Relaxed surfaces of MnFe2Sn3 (Cmmm)

Miller indices refer to the conventional cell with roughly a = 5.3 Å, b = 9.2 Å, c = 4.5 Å. A slab's termination, or an adsorbate's site, needn't be the most stable one. Unless it was free, the lattice is the bulk crystal's, which may come from another functional.

A (001) slab (6 Fe, 3 Mn and 9 Sn atoms, net moment 24.2 μB), relaxed in r2SCAN with the first 6 atoms held:
18
Lattice="5.3264 0 0 -2.6632 4.6607 0 0 0 25.5766" pbc="T T F"
Sn 0 1.567 11.659
Sn 2.663 3.093 11.659
Mn 0 0 13.918
Sn 2.663 0 13.918
Fe -1.332 2.33 13.918
Fe 1.332 2.33 13.918
Sn 0 1.573 7.057
Sn 2.663 3.088 7.057
Sn 2.663 0 9.322
Mn 0 0 9.398
Fe -1.332 2.33 9.403
Fe 1.332 2.33 9.403
Sn 0 1.567 16.186
Sn 2.663 3.093 16.186
Fe -1.332 2.33 18.435
Fe 1.332 2.33 18.435
Mn 0 0 18.577
Sn 2.663 0 18.953

A (001) slab (12 Fe, 6 Mn and 18 Sn atoms, net moment 48.2 μB), relaxed in r2SCAN:
36
Lattice="5.3679 0 0 -0.0828 9.2492 0 0 0 27.8359" pbc="T T F"
Sn 4.019 3.738 7.13
Sn 1.266 5.511 7.13
Mn 0 0 9.136
Sn 1.34 2.324 9.122
Sn 3.945 6.925 9.122
Fe 2.684 0 9.373
Fe 4.01 2.33 9.397
Fe -0.041 4.625 9.449
Fe 1.275 6.92 9.397
Mn 2.643 4.625 9.452
Sn 4.024 0.768 11.614
Sn 1.262 8.481 11.614
Sn 4.006 3.84 11.691
Sn 1.28 5.41 11.691
Mn 0 0 13.874
Fe 2.684 0 13.883
Sn 1.321 2.312 13.918
Fe 4.005 2.312 13.918
Fe 1.28 6.937 13.918
Sn 3.964 6.937 13.918
Fe -0.041 4.625 13.953
Mn 2.643 4.625 13.962
Sn 4.005 0.785 16.145
Sn 1.28 8.464 16.145
Sn 3.987 3.857 16.222
Sn 1.298 5.392 16.222
Mn 0 0 18.384
Fe 2.684 0 18.387
Fe 4.001 2.295 18.438
Fe 1.285 6.954 18.438
Fe -0.041 4.625 18.463
Sn 1.303 2.3 18.714
Mn 2.643 4.625 18.7
Sn 3.982 6.949 18.714
Sn 3.992 0.887 20.706
Sn 1.294 8.363 20.706

A (110) slab (12 Fe, 6 Mn and 18 Sn atoms, net moment 47.8 μB), relaxed in r2SCAN:
36
Lattice="5.3679 0 0 0 9.0373 0 0 0 28.1538" pbc="T T F"
Sn 1.29 0 7.039
Fe 3.954 0 7.349
Sn 3.96 2.312 8.498
Sn 3.96 6.725 8.498
Fe 2.672 0 9.443
Mn 5.35 0 9.438
Mn 5.351 4.519 9.446
Fe 2.67 4.519 9.553
Sn 1.35 2.264 10.148
Sn 1.35 6.773 10.148
Fe 1.35 0 11.743
Sn 4.031 0 11.732
Fe 1.382 4.519 11.776
Sn 4.071 4.519 11.817
Sn 1.365 2.263 13.271
Sn 1.365 6.774 13.271
Fe 0.036 0 14.034
Mn 2.735 0 14.049
Fe 0.046 4.519 14.119
Mn 2.716 4.519 14.104
Sn 4.086 2.255 14.883
Sn 4.086 6.782 14.883
Sn 1.379 0 16.337
Fe 4.069 0 16.378
Sn 1.42 4.519 16.422
Fe 4.101 4.519 16.411
Sn 4.1 2.254 18.006
Sn 4.1 6.783 18.006
Fe 2.781 0 18.601
Mn 0.099 0 18.707
Mn 0.101 4.519 18.716
Fe 2.778 4.519 18.711
Sn 1.49 2.207 19.656
Sn 1.49 6.831 19.656
Fe 1.497 4.519 20.805
Sn 4.161 4.519 21.115

A (010) slab (12 Fe, 6 Mn and 18 Sn atoms, net moment 47.5 μB), relaxed in r2SCAN:
36
Lattice="5.3264 0 0 0 9.0373 0 0 0 28.262" pbc="T T F"
Sn 2.663 0 7.111
Mn 0 0 7.22
Sn 0 2.334 8.498
Sn 0 6.703 8.498
Fe 1.306 0 9.474
Fe 4.02 0 9.474
Fe 1.323 4.519 9.543
Fe 4.004 4.519 9.543
Sn 2.663 2.267 10.112
Sn 2.663 6.77 10.112
Sn 0 0 11.783
Mn 2.663 0 11.759
Sn 0 4.519 11.847
Mn 2.663 4.519 11.802
Sn 2.663 2.264 13.334
Sn 2.663 6.773 13.334
Fe 1.329 0 14.103
Fe 3.998 0 14.103
Fe 1.334 4.519 14.159
Fe 3.992 4.519 14.159
Sn 0 2.255 14.928
Sn 0 6.783 14.928
Sn 2.663 0 16.415
Mn 0 0 16.46
Mn 0 4.519 16.503
Sn 2.663 4.519 16.479
Sn 0 2.251 18.15
Sn 0 6.786 18.15
Fe 1.34 0 18.719
Fe 3.986 0 18.719
Fe 1.357 4.519 18.788
Fe 3.97 4.519 18.788
Sn 2.663 2.185 19.764
Sn 2.663 6.853 19.764
Mn 2.663 4.519 21.042
Sn 0 4.519 21.151

A (221) slab (10 Fe, 5 Mn and 15 Sn atoms, net moment 41.9 μB), relaxed in r2SCAN:
30
Lattice="5.3679 0 0 -2.6426 10.1518 0 0 0 23.1879" pbc="T T F"
Sn -1.522 9.839 7.063
Sn 1.415 7.194 7.327
Mn 2.696 2.061 7.423
Fe 0.121 2.061 7.593
Sn 4.107 4.529 7.567
Fe -1.251 7.174 7.602
Sn 1.373 3.818 9.117
Sn 4.031 0.949 9.484
Mn 2.719 6.141 9.523
Fe 0.03 6.154 9.514
Fe 1.353 1.071 9.562
Sn -1.283 8.53 9.864
Sn 1.364 7.777 11.274
Mn 0 0 11.594
Fe 2.684 0 11.594
Sn -1.321 5.076 11.594
Fe 1.363 5.076 11.594
Sn 1.362 2.375 11.914
Sn 4.009 1.622 13.324
Fe 1.372 9.081 13.626
Mn 0.006 4.011 13.665
Fe 2.695 3.998 13.674
Sn -1.306 9.203 13.704
Sn 1.352 6.333 14.071
Fe 3.976 2.978 15.586
Sn -1.382 5.623 15.621
Fe 2.605 8.091 15.594
Mn 0.03 8.091 15.764
Sn 1.311 2.958 15.861
Sn 4.247 0.313 16.124
